Relaxed structures: Ta(110) on Li-ended LiAlO2(101) (γ-LiAlO2 structure)

The metal film is strained to fit the substrate, and the learned potential PET-MAD placed it. DFT then relaxed the substrate's upper half and the film's two nearest planes, with the rest of the film rigid.

The substrate's slab alone (24 Al, 24 Li and 48 O atoms), relaxed in r2SCAN+rVV10:
96
Lattice="0 5.1427 0 -16.1614 0 0 0 0 31.5148" pbc="T T F"
O -13.043 1.299 5.5
O -4.962 1.299 5.5
O -15.097 4.312 5.919
O -7.016 4.312 5.919
Al -14.522 0.74 6.029
Al -6.441 0.74 6.029
O -10.341 0.897 6.5
O -2.26 0.897 6.5
Al -11.905 1.706 6.714
Al -3.824 1.706 6.714
Al -10.308 4.379 6.811
Al -2.227 4.379 6.811
O -11.701 3.436 6.876
O -3.62 3.436 6.876
O -15.368 1.692 7.191
O -7.287 1.692 7.191
Al -15.438 3.442 7.348
Al -7.358 3.442 7.348
Li -9.127 1.598 7.747
Li -1.046 1.598 7.747
O -9.054 3.696 7.739
O -0.974 3.696 7.739
O -12.467 1.087 8.312
O -4.386 1.087 8.312
Li -12.678 4.178 8.351
Li -4.598 4.178 8.351
O -14.45 3.68 8.8
O -6.369 3.68 8.8
Li -14.236 1.641 8.861
Li -6.155 1.641 8.861
O -9.837 1.491 9.534
O -1.756 1.491 9.534
Li -9.802 3.531 9.482
Li -1.721 3.531 9.482
Al -11.473 0.911 9.764
Al -3.392 0.911 9.764
O -11.474 4.293 9.971
O -3.394 4.293 9.971
O -15.194 0.866 10.343
O -7.113 0.866 10.343
Al -14.999 4.253 10.374
Al -6.919 4.253 10.374
Al -8.608 1.671 10.778
Al -0.527 1.671 10.778
O -8.402 3.424 10.824
O -0.321 3.424 10.824
O -12.164 1.718 11.161
O -4.083 1.718 11.161
Al -12.158 3.472 11.372
Al -4.077 3.472 11.372
O -13.786 4.064 11.65
O -5.708 4.06 11.655
Li -13.809 0.959 11.808
Li -5.732 0.962 11.83
O -9.123 1.108 12.364
O -1.065 1.123 12.359
Li -9.311 4.183 12.362
Li -1.233 4.185 12.358
Li -10.915 1.627 12.776
Li -2.858 1.628 12.776
O -11.117 3.638 12.771
O -3.044 3.644 12.777
Li -14.615 3.521 13.335
Li -6.552 3.485 13.333
O -14.563 1.479 13.492
O -6.473 1.483 13.528
Al -8.116 0.9 13.816
Al -0.044 0.925 13.797
O -0.13 4.302 13.94
O -8.213 4.276 13.973
O -11.797 0.852 14.279
O -3.716 0.858 14.3
Al -11.663 4.232 14.312
Al -3.572 4.243 14.319
Al -13.338 1.622 14.751
Al -5.259 1.604 14.82
O -13.12 3.411 14.857
O -4.992 3.387 14.932
O -0.65 1.764 15.244
O -8.757 1.72 15.253
Al -8.813 3.5 15.498
Al -0.675 3.552 15.482
Li -10.298 0.733 15.691
Li -2.221 0.793 15.654
O -10.571 3.894 15.654
O -2.433 3.96 15.653
Li -6.175 4.37 16.205
Li -14.164 4.451 16.228
O -5.644 1.02 16.373
O -13.627 1.151 16.369
Li -12.122 2.878 16.52
Li -3.909 3.133 16.569
Li -15.538 1.002 16.741
O -7.901 4.221 16.735
O -15.888 4.277 16.694
Li -7.518 0.928 16.772

The substrate's slab alone (24 Al, 24 Li and 48 O atoms), relaxed in r2SCAN+rVV10:
96
Lattice="0 5.1427 0 -16.1614 0 0 0 0 31.5148" pbc="T T F"
O -13.043 1.299 5.5
O -4.962 1.299 5.5
O -15.097 4.312 5.919
O -7.016 4.312 5.919
Al -14.522 0.74 6.029
Al -6.441 0.74 6.029
O -10.341 0.897 6.5
O -2.26 0.897 6.5
Al -11.905 1.706 6.714
Al -3.824 1.706 6.714
Al -10.308 4.379 6.811
Al -2.227 4.379 6.811
O -11.701 3.436 6.876
O -3.62 3.436 6.876
O -15.368 1.692 7.191
O -7.287 1.692 7.191
Al -15.438 3.442 7.348
Al -7.358 3.442 7.348
Li -9.127 1.598 7.747
Li -1.046 1.598 7.747
O -9.054 3.696 7.739
O -0.974 3.696 7.739
O -12.467 1.087 8.312
O -4.386 1.087 8.312
Li -12.678 4.178 8.351
Li -4.598 4.178 8.351
O -14.45 3.68 8.8
O -6.369 3.68 8.8
Li -14.236 1.641 8.861
Li -6.155 1.641 8.861
O -9.837 1.491 9.534
O -1.756 1.491 9.534
Li -9.802 3.531 9.482
Li -1.721 3.531 9.482
Al -11.473 0.911 9.764
Al -3.392 0.911 9.764
O -11.474 4.293 9.971
O -3.394 4.293 9.971
O -15.194 0.866 10.343
O -7.113 0.866 10.343
Al -14.999 4.253 10.374
Al -6.919 4.253 10.374
Al -8.608 1.671 10.778
Al -0.527 1.671 10.778
O -8.402 3.424 10.824
O -0.321 3.424 10.824
O -12.164 1.718 11.161
O -4.083 1.718 11.161
Al -12.158 3.472 11.372
Al -4.077 3.472 11.372
O -13.781 4.072 11.632
O -5.7 4.072 11.632
Li -13.807 0.958 11.82
Li -5.726 0.958 11.82
O -9.173 1.082 12.339
O -1.092 1.082 12.339
Li -9.32 4.162 12.364
Li -1.24 4.162 12.364
Li -10.982 1.602 12.801
Li -2.901 1.602 12.801
O -11.13 3.652 12.789
O -3.049 3.652 12.789
Li -14.565 3.508 13.284
Li -6.485 3.508 13.284
O -14.596 1.521 13.47
O -6.515 1.521 13.47
Al -8.129 0.892 13.749
Al -0.048 0.892 13.749
O -8.104 4.275 13.953
O -0.023 4.275 13.953
O -11.921 0.854 14.357
O -3.84 0.854 14.357
Al -11.65 4.229 14.365
Al -3.57 4.229 14.365
Al -13.419 1.693 14.799
Al -5.338 1.693 14.799
O -13.153 3.441 14.791
O -5.072 3.441 14.791
O -8.83 1.667 15.19
O -0.749 1.667 15.19
Al -8.762 3.45 15.406
Al -0.681 3.45 15.406
Li -10.483 0.902 15.626
Li -2.402 0.902 15.626
O -10.385 4.1 15.564
O -2.305 4.1 15.564
Li -14.127 4.488 15.963
Li -6.047 4.488 15.963
O -14.105 1.151 16.298
O -6.025 1.151 16.298
Li -15.891 0.595 16.524
Li -7.811 0.595 16.524
O -15.749 3.874 16.697
O -7.668 3.874 16.697
Li -14.651 2.57 17.267
Li -6.571 2.57 17.267

The strained film alone (44 Ta atoms), relaxed in r2SCAN+rVV10:
44
Lattice="0 5.1427 0 -16.1614 0 0 0 0 31.5148" pbc="T T F"
Ta -7.566 0.142 19.51
Ta -4.628 0.61 19.51
Ta -1.689 1.077 19.51
Ta -14.912 1.545 19.51
Ta -11.974 2.012 19.51
Ta -9.036 2.48 19.51
Ta -6.097 2.947 19.51
Ta -3.159 3.415 19.51
Ta -0.22 3.882 19.51
Ta -13.443 4.35 19.51
Ta -10.505 4.817 19.51
Ta -15.647 0.14 21.79
Ta -12.709 0.608 21.79
Ta -9.77 1.075 21.79
Ta -6.832 1.543 21.79
Ta -3.893 2.01 21.79
Ta -0.955 2.478 21.79
Ta -14.178 2.945 21.79
Ta -11.239 3.413 21.79
Ta -8.301 3.88 21.79
Ta -5.362 4.348 21.79
Ta -2.424 4.815 21.79
Ta -7.566 0.139 24.151
Ta -4.627 0.606 24.151
Ta -1.689 1.074 24.151
Ta -14.912 1.541 24.151
Ta -11.973 2.009 24.151
Ta -9.035 2.476 24.151
Ta -6.097 2.944 24.151
Ta -3.158 3.411 24.151
Ta -0.22 3.879 24.151
Ta -13.443 4.346 24.151
Ta -10.504 4.814 24.151
Ta -15.646 0.139 26.481
Ta -12.708 0.606 26.481
Ta -9.77 1.074 26.481
Ta -6.831 1.541 26.481
Ta -3.893 2.009 26.481
Ta -0.954 2.476 26.481
Ta -14.177 2.944 26.481
Ta -11.239 3.411 26.481
Ta -8.3 3.879 26.481
Ta -5.362 4.346 26.481
Ta -2.424 4.814 26.481
